Relaxed point defects in La3Cu3Bi4 (I-43d)

Each is one defect in a periodic cell, named by the atoms that it adds and removes. Nearby atoms may have rearranged, and its site needn't be the most stable one. Unless it was free, the lattice is the bulk crystal's, which may come from another functional.

One interstitial La atom (Bi24Cu18La19, charge +1), loosely relaxed in r2SCAN+rVV10:
61
Lattice="0 -10.0244 0 0 0 10.0244 -15.0366 -5.0122 5.0122" pbc="T T T"
Bi -0.765 -5.853 0.823
Bi -3.246 -1.65 1.673
La -3.569 -4.983 2.217
Cu -1.199 -9.923 2.454
La -6.198 -10.114 2.589
Bi -6.932 -6.906 3.119
Bi -3.329 -8.267 3.278
La -0.005 -7.489 3.819
Cu -4.888 -2.619 3.815
La -10.096 -7.508 3.882
Bi -10.916 -4.201 4.244
Bi -9.258 -10.767 4.255
Bi -0.964 -4.18 4.263
Bi -5.193 -5.226 4.842
La -2.375 -0.98 4.854
La -12.514 -11.259 5.064
Cu -7.48 -8.795 5.085
Cu -12.538 -6.28 5.091
Cu -2.566 -6.235 5.126
La -7.794 -3.537 5.097
Bi -14.175 -14.209 5.859
Bi -5.773 -11.042 5.883
La -15.023 -7.527 6.325
Cu -0.049 -2.513 6.251
Cu -10.136 -12.48 6.357
La -4.973 -7.841 6.485
La -3.62 -3.504 6.627
Bi -8.348 -6.686 6.744
Bi -11.739 -8.337 6.781
Bi -1.658 -8.342 6.753
Cu -6.259 -4.953 7.404
Cu -3.739 -10.252 7.629
Cu -13.818 -10.023 7.583
La -8.808 -9.988 7.567
La -0.916 -5.169 7.583
La -11.299 -5.007 7.59
Bi -11.755 -11.687 8.414
Bi -8.41 -3.268 8.435
Bi -1.557 -1.639 8.384
Cu -10.006 -7.497 8.813
Bi -4.199 -5.818 9.077
La -5.238 -2.486 9.087
Bi -14.183 -5.812 9.226
Bi -5.875 -9.219 9.321
Cu -2.445 -3.756 9.823
La -7.543 -6.15 9.933
Cu -12.495 -13.781 10.049
La -2.488 -8.784 10.047
La -12.551 -8.754 10.062
Cu -7.612 -11.212 10.15
Bi -9.221 -9.124 10.916
Bi -10.824 -5.805 10.891
La -10.046 -12.5 11.346
Cu -5.019 -7.508 11.254
Bi -13.266 -11.745 11.754
Bi -6.772 -3.31 11.827
La -13.735 -5.022 12.538
Cu -11.292 -9.964 12.566
Cu -8.818 -4.99 12.599
Bi -13.332 -8.298 13.385
Cu -14.932 -12.607 13.829

One interstitial La atom (Bi24Cu18La19, charge +4, atomic moments summing to 0.5 μB), loosely relaxed in r2SCAN+rVV10:
61
Lattice="0 -10.0244 0 0 0 10.0244 -15.0366 -5.0122 5.0122" pbc="T T T"
Bi -0.739 -5.839 0.84
Bi -3.241 -1.697 1.714
La -3.558 -5.015 2.216
Cu -1.22 -9.92 2.458
La -6.211 -10.13 2.59
Bi -6.933 -6.915 3.133
Bi -3.332 -8.252 3.272
Cu -4.923 -2.628 3.784
La -10.115 -7.499 3.873
Bi -10.929 -4.195 4.236
Bi -9.268 -10.775 4.261
Bi -0.962 -4.173 4.285
Bi -5.17 -5.199 4.88
La -2.382 -0.907 4.873
La -7.816 -3.555 5.041
La -12.513 -11.255 5.065
Cu -7.537 -8.814 5.092
Cu -12.546 -6.273 5.077
Cu -2.566 -6.259 5.067
Bi -14.2 -14.213 5.863
Bi -5.738 -11.056 5.885
Cu -10.128 -12.475 6.35
La -14.989 -7.514 6.338
Cu -0.062 -2.487 6.261
La -5.022 -7.853 6.497
La -3.473 -3.504 6.541
Bi -8.35 -6.708 6.735
Bi -11.747 -8.326 6.789
Bi -1.697 -8.304 6.751
Cu -6.294 -4.944 7.42
Cu -3.732 -10.245 7.635
Cu -13.805 -10.03 7.591
La -8.837 -9.992 7.586
La -0.895 -5.174 7.626
La -11.31 -5.004 7.578
Bi -11.751 -11.692 8.426
Bi -8.383 -3.28 8.362
Bi -1.576 -1.642 8.404
La -15.027 -12.518 8.839
Cu -10.006 -7.489 8.814
Bi -4.195 -5.764 9.039
Bi -14.196 -5.803 9.231
La -5.189 -2.436 9.151
Bi -5.874 -9.226 9.327
La -7.543 -6.178 9.948
Cu -2.417 -3.745 9.857
La -2.492 -8.752 10.028
Cu -12.484 -13.794 10.06
Cu -7.611 -11.237 10.136
La -12.539 -8.748 10.076
Bi -9.219 -9.145 10.914
Bi -10.827 -5.816 10.882
La -10.042 -12.517 11.326
Cu -5.036 -7.528 11.26
Bi -13.262 -11.739 11.747
Bi -6.781 -3.326 11.807
La -13.741 -5.006 12.538
Cu -11.284 -9.977 12.567
Cu -8.827 -5.007 12.591
Bi -13.34 -8.298 13.377
Cu -14.932 -12.603 13.836

Bi in place of one La atom (Bi25Cu18La17, charge -2), relaxed in r2SCAN+rVV10:
60
Lattice="0 -10.0244 0 0 0 10.0244 -15.0366 -5.0122 5.0122" pbc="T T T"
Bi -0.821 -5.839 0.82
Bi -3.319 -1.683 1.712
La -6.286 -10.028 2.516
Cu -1.256 -9.998 2.493
La -3.787 -5.018 2.507
Bi -3.335 -8.339 3.303
Bi -6.709 -6.734 3.312
La -10.02 -7.548 3.846
Cu -4.996 -2.509 3.764
Bi -9.243 -10.87 4.183
Bi -10.851 -4.239 4.165
Bi -0.845 -4.211 4.211
La -12.552 -11.31 4.989
Cu -7.491 -8.815 5.034
Cu -2.481 -6.293 4.996
La -7.533 -3.763 5.008
La -2.52 -1.28 5.038
Cu -12.504 -6.203 5.115
Bi -14.265 -14.19 5.789
Bi -5.83 -10.87 5.833
Bi -4.218 -4.214 5.822
La -4.994 -7.544 6.24
Cu -10.094 -12.675 6.318
La -15.016 -7.5 6.279
Cu -0.022 -2.524 6.313
Bi -1.717 -8.344 6.69
Bi -8.305 -6.726 6.679
Bi -11.74 -8.355 6.765
Cu -3.781 -10.052 7.547
La -8.816 -10.011 7.508
Bi -11.256 -5.004 7.502
Cu -6.299 -5.004 7.501
La -1.292 -5.027 7.533
Cu -13.817 -10.021 7.554
Bi -11.73 -11.651 8.286
Bi -8.342 -3.305 8.342
Bi -1.719 -1.702 8.363
Cu -0.001 -7.51 8.719
Cu -10.067 -7.338 8.7
La -14.991 -12.542 8.754
La -5.011 -2.516 8.804
Bi -5.852 -9.212 9.203
Bi -14.288 -5.864 9.236
Bi -4.214 -5.817 9.207
Cu -12.482 -13.897 9.903
Cu -7.498 -11.252 10.016
La -2.521 -8.762 10.006
La -7.53 -6.265 10.013
La -12.555 -8.696 10.051
Cu -2.471 -3.761 10.06
Bi -9.238 -9.184 10.829
Bi -10.823 -5.793 10.89
La -10.031 -12.521 11.203
Cu -5.011 -7.526 11.25
Bi -13.341 -11.723 11.654
Bi -6.72 -3.308 11.715
Cu -11.309 -10.002 12.511
La -13.809 -5.011 12.522
Cu -8.755 -5.036 12.558
Bi -13.362 -8.312 13.404

Bi in place of one La atom (Bi25Cu18La17, charge -1, atomic moments summing to 0.6 μB), relaxed in r2SCAN+rVV10:
60
Lattice="0 -10.0244 0 0 0 10.0244 -15.0366 -5.0122 5.0122" pbc="T T T"
Bi -0.819 -5.832 0.821
La 0.001 -2.494 1.268
Bi -3.323 -1.683 1.705
La -6.281 -10.032 2.516
Cu -1.268 -9.999 2.494
La -3.788 -5.013 2.508
Bi -3.344 -8.335 3.308
Bi -6.709 -6.73 3.318
La -10.025 -7.543 3.836
Cu -4.994 -2.505 3.765
Bi -9.247 -10.863 4.192
Bi -10.857 -4.24 4.163
Bi -0.847 -4.216 4.209
La -12.55 -11.297 4.99
Cu -7.49 -8.813 5.018
Cu -2.489 -6.29 4.999
La -7.527 -3.763 4.998
La -2.525 -1.265 5.03
Cu -12.504 -6.202 5.119
Bi -14.265 -14.195 5.801
Bi -5.836 -10.861 5.84
Bi -4.22 -4.212 5.83
Cu -10.071 -12.656 6.298
La -4.996 -7.543 6.251
Cu -0.03 -2.526 6.289
Bi -1.719 -8.343 6.697
Bi -8.304 -6.726 6.682
Bi -11.75 -8.339 6.759
Cu -3.78 -10.051 7.55
La -8.821 -10.015 7.508
Bi -11.16 -5.004 7.501
Cu -6.302 -5 7.505
La -1.287 -5.027 7.531
Cu -13.814 -10.037 7.552
Bi -11.733 -11.69 8.282
Bi -8.333 -3.295 8.341
Bi -1.716 -1.701 8.351
Cu -10.062 -7.376 8.715
La -15.016 -12.551 8.771
La -5.005 -2.513 8.805
Bi -5.853 -9.207 9.204
Bi -14.289 -5.86 9.228
Bi -4.223 -5.82 9.21
Cu -12.476 -13.887 9.89
Cu -7.497 -11.247 10.022
La -2.522 -8.757 10.01
La -12.556 -8.719 10.04
La -7.533 -6.268 10.023
Cu -2.476 -3.764 10.05
Bi -9.24 -9.188 10.833
Bi -10.832 -5.796 10.884
La -10.024 -12.519 11.216
Cu -5.014 -7.527 11.256
Bi -13.34 -11.731 11.675
Bi -6.722 -3.31 11.717
Cu -11.311 -9.999 12.513
La -13.809 -5.009 12.517
Cu -8.762 -5.038 12.557
Bi -13.367 -8.3 13.377
Cu -15.031 -12.524 13.746

Bi in place of one Cu atom (Bi25Cu17La18, charge +4), relaxed in r2SCAN+rVV10:
60
Lattice="0 -10.0244 0 0 0 10.0244 -15.0366 -5.0122 5.0122" pbc="T T T"
Bi -0.833 -5.854 0.815
Bi -3.291 -1.679 1.736
La -6.294 -10.021 2.51
Cu -1.23 -10 2.476
La -3.789 -5.017 2.493
Bi -3.327 -8.323 3.27
Bi -6.702 -6.705 3.351
La -10.067 -7.526 3.667
Cu -4.973 -2.48 3.766
Bi -9.24 -10.787 4.197
Bi -10.895 -4.219 4.199
Bi -0.846 -4.208 4.209
La -7.61 -3.627 4.86
La -12.541 -11.273 4.978
Cu -7.499 -8.768 5.02
Cu -12.54 -6.282 4.986
Cu -2.428 -6.338 4.977
La -2.461 -1.141 5.006
Bi -3.898 -4.143 5.68
Bi -14.221 -14.224 5.807
Bi -5.832 -10.87 5.848
Cu -10.069 -12.524 6.188
La -4.926 -7.64 6.168
La -15.013 -7.511 6.286
Bi -11.698 -8.302 6.666
Bi -1.674 -8.322 6.719
Bi -8.609 -6.79 6.651
Cu -13.771 -10.058 7.53
La -8.776 -10.011 7.506
Cu -3.735 -10.046 7.538
La -11.415 -5.016 7.52
Bi -6.252 -4.961 7.494
La -1.174 -5.012 7.53
Bi -11.69 -11.741 8.349
Bi -1.651 -1.693 8.325
Bi -8.635 -3.197 8.383
La -15.014 -12.572 8.768
Cu -10.059 -7.514 8.815
La -4.911 -2.375 8.912
Bi -5.85 -9.182 9.19
Bi -14.232 -5.825 9.216
Bi -3.953 -5.862 9.313
Cu -12.518 -13.781 10.038
Cu -7.517 -11.277 10.014
La -2.463 -8.853 10.019
La -12.534 -8.761 10.034
La -7.589 -6.359 10.149
Cu -2.424 -3.708 10.067
Bi -9.235 -9.24 10.818
Bi -10.864 -5.815 10.839
Cu -15.03 -7.527 11.248
Cu -5.003 -7.531 11.248
La -10.057 -12.528 11.368
Bi -13.339 -11.717 11.712
Bi -6.706 -3.312 11.678
Cu -11.312 -9.997 12.507
La -13.802 -5.008 12.519
Cu -8.798 -5.034 12.554
Bi -13.366 -8.322 13.333
Cu -15.002 -12.524 13.786

Bi in place of one Cu atom (Bi25Cu17La18, charge +2), loosely relaxed in r2SCAN+rVV10:
60
Lattice="0 -10.0244 0 0 0 10.0244 -15.0366 -5.0122 5.0122" pbc="T T T"
Bi -0.835 -5.85 0.82
Bi -3.283 -1.676 1.726
La -6.294 -10.022 2.508
Cu -1.218 -9.988 2.483
La -3.74 -5.009 2.498
Bi -3.331 -8.333 3.286
Bi -6.686 -6.698 3.353
La -10.057 -7.523 3.691
Cu -4.991 -2.482 3.742
Bi -9.247 -10.797 4.185
Bi -10.891 -4.206 4.184
Bi -0.851 -4.198 4.212
La -7.59 -3.631 4.881
La -12.534 -11.246 4.999
Cu -7.489 -8.776 5.014
Cu -12.529 -6.289 4.993
Cu -2.448 -6.312 4.988
La -2.463 -1.158 4.996
Bi -3.927 -4.093 5.692
Bi -14.211 -14.216 5.811
Bi -5.828 -10.866 5.844
Cu -10.071 -12.521 6.19
La -4.948 -7.61 6.201
La -14.995 -7.524 6.288
Bi -8.668 -6.809 6.603
Bi -11.715 -8.339 6.689
Bi -1.683 -8.32 6.72
Cu -13.794 -10.042 7.483
La -8.803 -10.004 7.499
Cu -3.739 -10.045 7.543
Bi -6.273 -5.051 7.504
La -11.401 -5.027 7.512
La -1.2 -5.013 7.535
Bi -1.65 -1.689 8.324
Bi -11.69 -11.738 8.359
Bi -8.618 -3.193 8.353
La -15.012 -12.537 8.774
Cu -10.066 -7.519 8.817
La -4.91 -2.419 8.889
Bi -5.846 -9.193 9.195
Bi -14.228 -5.819 9.217
Bi -3.907 -5.873 9.365
Cu -12.517 -13.784 10.038
Cu -7.505 -11.284 10.009
La -12.552 -8.778 10.017
La -2.463 -8.832 10.034
La -7.575 -6.357 10.113
Cu -2.391 -3.701 10.074
Bi -9.233 -9.241 10.818
Bi -10.864 -5.822 10.845
La -10.061 -12.523 11.342
Cu -15.023 -7.524 11.252
Cu -5.012 -7.523 11.258
Bi -13.355 -11.706 11.714
Bi -6.702 -3.327 11.668
Cu -11.311 -9.999 12.504
La -13.803 -5.005 12.526
Cu -8.788 -5.031 12.552
Bi -13.37 -8.323 13.331
Cu -14.999 -12.518 13.792

Bi in place of one Cu atom (Bi25Cu17La18, charge +3, atomic moments summing to 0.7 μB), relaxed in r2SCAN+rVV10:
60
Lattice="0 -10.0244 0 0 0 10.0244 -15.0366 -5.0122 5.0122" pbc="T T T"
Bi -0.831 -5.851 0.819
Bi -3.286 -1.678 1.731
La -6.293 -10.021 2.509
Cu -1.223 -9.995 2.478
La -3.768 -5.013 2.496
Bi -3.328 -8.329 3.279
Bi -6.695 -6.699 3.353
La -10.063 -7.525 3.679
Cu -4.98 -2.479 3.756
Bi -9.245 -10.793 4.189
Bi -10.896 -4.208 4.188
Bi -0.848 -4.203 4.209
La -7.6 -3.622 4.871
La -12.538 -11.256 4.986
Cu -7.497 -8.772 5.015
Cu -12.531 -6.286 4.989
Cu -2.439 -6.325 4.981
La -2.462 -1.149 5.001
Bi -3.91 -4.116 5.687
Bi -14.215 -14.221 5.807
Bi -5.831 -10.868 5.847
Cu -10.072 -12.521 6.19
La -4.939 -7.633 6.184
La -15.001 -7.519 6.283
Bi -8.649 -6.8 6.617
Bi -11.71 -8.324 6.679
Bi -1.68 -8.322 6.72
Cu -13.781 -10.055 7.509
La -8.79 -10.008 7.504
Cu -3.737 -10.047 7.541
La -11.408 -5.021 7.516
Bi -6.264 -5.005 7.497
La -1.184 -5.013 7.533
Bi -1.649 -1.691 8.324
Bi -11.691 -11.738 8.357
Bi -8.626 -3.194 8.365
La -15.013 -12.557 8.774
Cu -10.062 -7.516 8.815
La -4.907 -2.398 8.901
Bi -5.848 -9.189 9.195
Bi -14.23 -5.822 9.217
Bi -3.924 -5.866 9.345
Cu -12.517 -13.783 10.04
Cu -7.511 -11.283 10.012
La -12.543 -8.769 10.026
La -2.463 -8.843 10.026
La -7.582 -6.36 10.132
Cu -2.404 -3.704 10.071
Bi -9.232 -9.24 10.818
Bi -10.863 -5.819 10.843
Cu -15.026 -7.525 11.249
Cu -5.007 -7.528 11.255
La -10.061 -12.524 11.356
Bi -13.35 -11.709 11.711
Bi -6.704 -3.321 11.674
Cu -11.311 -9.997 12.504
La -13.802 -5.007 12.523
Cu -8.794 -5.031 12.554
Bi -13.368 -8.323 13.33
Cu -15.001 -12.522 13.789

Bi in place of one Cu atom (Bi25Cu17La18, charge +1, atomic moments summing to 0.7 μB), loosely relaxed in r2SCAN+rVV10:
60
Lattice="0 -10.0244 0 0 0 10.0244 -15.0366 -5.0122 5.0122" pbc="T T T"
Bi -0.831 -5.839 0.816
Bi -3.294 -1.683 1.725
La -6.299 -10.024 2.509
Cu -1.216 -9.99 2.481
La -3.733 -5.009 2.498
Bi -3.322 -8.341 3.266
Bi -6.696 -6.695 3.341
La -10.053 -7.525 3.705
Cu -5.01 -2.497 3.742
Bi -9.25 -10.815 4.195
Bi -10.886 -4.194 4.191
Bi -0.838 -4.183 4.192
La -7.595 -3.66 4.938
La -12.541 -11.23 5.02
Cu -7.496 -8.786 5.017
Cu -12.518 -6.279 4.996
Cu -2.437 -6.321 4.981
La -2.466 -1.169 4.989
Bi -3.903 -4.107 5.664
Bi -14.205 -14.216 5.813
Bi -5.836 -10.885 5.839
Cu -10.071 -12.516 6.232
La -4.923 -7.648 6.153
La -15.002 -7.514 6.271
Bi -8.645 -6.796 6.605
Bi -11.723 -8.326 6.703
Bi -1.664 -8.339 6.711
Cu -3.748 -10.061 7.547
Cu -13.814 -10.018 7.487
La -8.835 -10.013 7.516
Bi -6.131 -5.117 7.48
La -11.376 -5.006 7.521
La -1.192 -5.016 7.524
Bi -11.737 -11.709 8.343
Bi -1.666 -1.701 8.316
Bi -8.591 -3.206 8.413
La -15.013 -12.526 8.768
Cu -10.067 -7.51 8.814
La -4.972 -2.436 8.89
Bi -5.854 -9.184 9.192
Bi -14.227 -5.82 9.212
Bi -3.867 -5.904 9.372
Cu -12.525 -13.771 10.033
Cu -7.532 -11.256 10.022
La -12.557 -8.785 10.005
La -2.461 -8.844 10.028
La -7.579 -6.307 10.082
Cu -2.407 -3.7 10.062
Bi -9.238 -9.208 10.835
Bi -10.869 -5.813 10.847
La -10.073 -12.504 11.317
Cu -15.018 -7.521 11.251
Cu -5.028 -7.525 11.254
Bi -13.358 -11.701 11.721
Bi -6.724 -3.322 11.684
Cu -11.314 -9.997 12.511
La -13.802 -5.007 12.524
Cu -8.797 -5.019 12.558
Bi -13.362 -8.317 13.332
Cu -14.998 -12.521 13.797

La in place of one Bi atom (Bi23Cu18La19, charge +2, atomic moments summing to 1 μB), relaxed in r2SCAN+rVV10:
60
Lattice="0 -10.0244 0 0 0 10.0244 -15.0366 -5.0122 5.0122" pbc="T T T"
Bi -0.767 -5.914 0.81
La 0 -2.525 1.26
Bi -3.315 -1.69 1.703
La -6.287 -10.036 2.506
Cu -1.279 -9.951 2.476
La -3.813 -5.002 2.502
Bi -3.376 -8.329 3.343
Bi -6.724 -6.712 3.32
La -9.99 -7.55 3.744
Cu -5.001 -2.499 3.758
La -0.158 -7.481 4.025
Bi -9.2 -10.856 4.172
Bi -10.95 -4.206 4.208
Bi -0.859 -4.189 4.186
La -12.453 -11.021 4.833
Cu -7.478 -8.796 5.007
Cu -12.526 -6.299 5.034
Cu -2.569 -6.228 5.031
La -7.533 -3.767 4.993
La -2.534 -1.248 5.027
Bi -5.822 -10.847 5.834
Bi -4.231 -4.182 5.832
La -13.875 -13.809 6.164
Cu -10.072 -12.557 6.21
Cu -0.025 -2.515 6.23
La -5.016 -7.529 6.286
Bi -11.728 -8.35 6.706
Bi -8.284 -6.742 6.694
Bi -1.743 -8.307 6.769
Cu -13.83 -10.12 7.533
La -8.768 -10.057 7.488
Cu -6.283 -4.984 7.504
La -1.273 -4.993 7.515
Cu -3.76 -10.055 7.557
La -11.027 -5.155 7.575
Bi -11.803 -11.797 8.231
Bi -8.332 -3.312 8.31
Bi -1.659 -1.669 8.365
Cu -9.965 -7.577 8.784
La -4.997 -2.515 8.782
Bi -14.233 -5.779 9.123
Bi -5.841 -9.23 9.211
Bi -4.224 -5.823 9.214
Cu -12.5 -13.821 9.943
Cu -7.499 -11.309 10.011
La -12.547 -8.79 9.984
La -2.537 -8.748 10.036
La -7.509 -6.264 10.025
Cu -2.501 -3.781 10.032
Bi -9.193 -9.241 10.797
Bi -10.845 -5.87 10.853
La -10.02 -12.564 11.254
Cu -5.017 -7.527 11.272
Bi -13.303 -11.708 11.68
Bi -6.734 -3.327 11.726
Cu -11.244 -9.982 12.418
La -13.8 -5.001 12.465
Cu -8.802 -5.042 12.538
Bi -13.354 -8.276 13.278
Cu -14.949 -12.553 13.746

La in place of one Bi atom (Bi23Cu18La19, charge +4, atomic moments summing to 1 μB), relaxed in r2SCAN+rVV10:
60
Lattice="0 -10.0244 0 0 0 10.0244 -15.0366 -5.0122 5.0122" pbc="T T T"
Bi -0.75 -5.927 0.835
La -0.01 -2.542 1.241
Bi -3.296 -1.707 1.708
La -6.296 -10.047 2.511
Cu -1.294 -9.968 2.495
La -3.824 -5.011 2.51
Bi -3.369 -8.326 3.338
Bi -6.727 -6.709 3.33
La -9.992 -7.55 3.749
Cu -5 -2.502 3.761
La -0.154 -7.464 4.043
Bi -9.194 -10.856 4.176
Bi -10.955 -4.189 4.23
Bi -0.85 -4.207 4.2
La -12.411 -10.953 4.874
Cu -7.482 -8.794 5.005
Cu -12.519 -6.304 5.012
Cu -2.578 -6.232 5.034
La -7.529 -3.765 5.002
La -2.538 -1.256 5.031
Bi -5.821 -10.849 5.832
Bi -4.231 -4.181 5.836
La -13.866 -13.804 6.107
Cu -10.066 -12.548 6.231
Cu -0.028 -2.52 6.225
La -5.026 -7.526 6.289
Bi -11.738 -8.321 6.722
Bi -8.278 -6.742 6.692
Bi -1.747 -8.334 6.758
Cu -13.827 -10.091 7.539
La -8.75 -10.054 7.488
Cu -6.279 -4.986 7.504
La -1.318 -4.978 7.512
Cu -3.774 -10.059 7.554
La -10.991 -5.149 7.586
Bi -11.835 -11.795 8.227
Bi -8.318 -3.309 8.318
Bi -1.659 -1.663 8.366
Cu -9.957 -7.581 8.784
La -4.998 -2.52 8.792
Bi -14.226 -5.77 9.069
Bi -5.85 -9.234 9.21
Bi -4.228 -5.83 9.219
Cu -12.494 -13.826 9.932
Cu -7.493 -11.308 10.011
La -12.53 -8.777 9.99
La -2.608 -8.76 10.04
La -7.506 -6.259 10.025
Cu -2.501 -3.797 10.035
Bi -9.197 -9.243 10.803
Bi -10.832 -5.865 10.844
La -9.991 -12.557 11.246
Cu -5.036 -7.527 11.284
Bi -13.264 -11.772 11.714
Bi -6.736 -3.329 11.731
Cu -11.247 -9.989 12.419
La -13.787 -5.042 12.389
Cu -8.807 -5.049 12.536
Bi -13.36 -8.276 13.269
Cu -14.992 -12.477 13.702

La in place of one Bi atom (Bi23Cu18La19, charge -2), relaxed in r2SCAN+rVV10:
60
Lattice="0 -10.0244 0 0 0 10.0244 -15.0366 -5.0122 5.0122" pbc="T T T"
Bi -0.785 -5.897 0.807
La -0.018 -2.466 1.271
Bi -3.338 -1.66 1.717
Cu -1.275 -9.909 2.427
La -6.271 -10.047 2.5
La -3.797 -5.002 2.493
Bi -6.715 -6.72 3.327
Bi -3.396 -8.332 3.366
La -10.016 -7.549 3.751
Cu -5.003 -2.503 3.771
La -0.17 -7.495 3.969
Bi -9.193 -10.869 4.165
Bi -10.93 -4.239 4.205
Bi -0.856 -4.173 4.154
La -12.502 -11.081 4.808
Cu -7.482 -8.8 5
Cu -2.557 -6.213 5.041
La -7.531 -3.773 4.991
La -2.503 -1.233 5.02
Cu -12.609 -6.25 5.108
Bi -4.227 -4.166 5.837
Bi -5.829 -10.843 5.85
La -13.875 -13.831 6.189
Cu -10.079 -12.562 6.198
La -5.003 -7.535 6.281
Cu -0.018 -2.521 6.253
Bi -11.704 -8.36 6.674
Bi -8.275 -6.747 6.696
Bi -1.731 -8.291 6.75
Cu -13.824 -10.104 7.496
La -8.795 -10.071 7.477
Cu -6.26 -4.982 7.509
La -1.268 -4.987 7.519
Cu -3.745 -10.052 7.554
La -11.052 -5.163 7.562
Bi -11.788 -11.795 8.231
Bi -8.324 -3.333 8.324
Bi -1.663 -1.63 8.359
Cu -9.978 -7.587 8.786
La -4.995 -2.507 8.796
Bi -5.815 -9.224 9.209
Bi -14.248 -5.8 9.157
Bi -4.22 -5.838 9.203
Cu -12.518 -13.826 9.947
Cu -7.499 -11.313 10.006
La -12.569 -8.794 9.972
La -2.455 -8.708 10.046
La -7.516 -6.278 10.014
Cu -2.501 -3.746 10.029
Bi -9.19 -9.251 10.798
Bi -10.854 -5.888 10.862
La -10.045 -12.586 11.249
Cu -5.012 -7.53 11.261
Bi -13.32 -11.671 11.643
Bi -6.733 -3.349 11.718
Cu -11.241 -9.985 12.425
Cu -8.795 -5.05 12.533
La -13.802 -5.01 12.541
Bi -13.327 -8.285 13.305
Cu -14.923 -12.596 13.761

La in place of one Bi atom (Bi23Cu18La19, charge +3, atomic moments summing to 0.5 μB), loosely relaxed in r2SCAN+rVV10:
60
Lattice="0 -10.0244 0 0 0 10.0244 -15.0366 -5.0122 5.0122" pbc="T T T"
Bi -0.754 -5.92 0.823
La -0.001 -2.546 1.25
Bi -3.308 -1.698 1.702
La -6.294 -10.042 2.507
Cu -1.291 -9.966 2.501
La -3.816 -5.002 2.507
Bi -3.373 -8.326 3.336
Bi -6.725 -6.707 3.325
La -9.991 -7.553 3.743
Cu -5.001 -2.5 3.76
La -0.151 -7.47 4.049
Bi -9.195 -10.857 4.169
Bi -10.953 -4.201 4.222
Bi -0.853 -4.192 4.186
La -12.427 -10.984 4.842
Cu -7.479 -8.794 5.006
Cu -12.516 -6.309 5.022
Cu -2.571 -6.229 5.03
La -7.531 -3.764 4.999
La -2.542 -1.255 5.034
Bi -5.825 -10.849 5.836
Bi -4.232 -4.186 5.834
La -13.861 -13.805 6.145
Cu -10.07 -12.554 6.215
Cu -0.027 -2.514 6.227
La -5.018 -7.527 6.293
Bi -11.729 -8.341 6.71
Bi -8.28 -6.744 6.691
Bi -1.748 -8.318 6.769
Cu -13.824 -10.116 7.535
La -8.761 -10.055 7.488
Cu -6.283 -4.987 7.504
La -1.28 -4.991 7.507
Cu -3.765 -10.058 7.559
La -11.005 -5.156 7.578
Bi -11.814 -11.805 8.231
Bi -8.328 -3.311 8.312
Bi -1.659 -1.668 8.372
Cu -9.964 -7.579 8.784
La -5.002 -2.521 8.784
Bi -14.224 -5.775 9.095
Bi -5.845 -9.231 9.213
Bi -4.227 -5.828 9.217
Cu -12.499 -13.823 9.944
Cu -7.498 -11.309 10.009
La -12.542 -8.788 9.984
La -2.567 -8.755 10.039
La -7.509 -6.261 10.023
Cu -2.502 -3.791 10.03
Bi -9.195 -9.242 10.796
Bi -10.841 -5.87 10.849
La -10.009 -12.558 11.246
Cu -5.028 -7.526 11.28
Bi -13.299 -11.72 11.687
Bi -6.74 -3.327 11.729
Cu -11.248 -9.985 12.41
La -13.801 -5.004 12.447
Cu -8.807 -5.045 12.538
Bi -13.357 -8.275 13.27
Cu -14.975 -12.5 13.723

La in place of one Bi atom (Bi23Cu18La19, charge +1, atomic moments summing to 0.6 μB), relaxed in r2SCAN+rVV10:
60
Lattice="0 -10.0244 0 0 0 10.0244 -15.0366 -5.0122 5.0122" pbc="T T T"
Bi -0.766 -5.878 0.807
La -0.014 -2.453 1.271
Bi -3.321 -1.689 1.723
Cu -1.242 -9.915 2.425
La -6.279 -10.04 2.509
La -3.81 -5.007 2.506
Bi -6.72 -6.715 3.322
Bi -3.395 -8.333 3.36
La -9.997 -7.545 3.741
Cu -4.997 -2.501 3.769
La -0.173 -7.508 4.004
Bi -9.197 -10.861 4.17
Bi -10.929 -4.226 4.206
Bi -0.856 -4.196 4.185
La -12.461 -11.032 4.826
Cu -7.479 -8.798 5.008
Cu -2.567 -6.23 5.035
La -7.528 -3.771 4.992
La -2.518 -1.24 5.016
Cu -12.573 -6.265 5.065
Bi -5.828 -10.855 5.845
Bi -4.23 -4.183 5.837
La -13.884 -13.753 6.153
Cu -10.073 -12.564 6.209
Cu -0.02 -2.52 6.24
La -5.018 -7.533 6.282
Bi -11.726 -8.353 6.693
Bi -8.288 -6.742 6.694
Bi -1.742 -8.314 6.764
Cu -13.831 -10.109 7.526
La -8.769 -10.064 7.486
Cu -6.283 -4.986 7.507
La -1.283 -4.99 7.515
Cu -3.755 -10.059 7.555
La -11.058 -5.171 7.56
Bi -11.803 -11.794 8.232
Bi -8.339 -3.319 8.314
Bi -1.667 -1.675 8.359
Cu -9.966 -7.583 8.781
La -4.994 -2.515 8.788
Bi -14.243 -5.799 9.145
Bi -5.833 -9.233 9.211
Bi -4.22 -5.829 9.211
Cu -12.505 -13.828 9.943
Cu -7.496 -11.31 10.011
La -12.551 -8.792 9.983
La -7.502 -6.274 10.024
Cu -2.504 -3.774 10.038
La -2.516 -8.762 10.058
Bi -9.19 -9.243 10.799
Bi -10.833 -5.871 10.852
La -10.017 -12.569 11.256
Cu -5.013 -7.533 11.268
Bi -13.309 -11.709 11.664
Bi -6.727 -3.333 11.725
Cu -11.247 -9.983 12.417
La -13.779 -5.007 12.473
Cu -8.789 -5.047 12.533
Bi -13.349 -8.277 13.29
Cu -14.96 -12.551 13.738
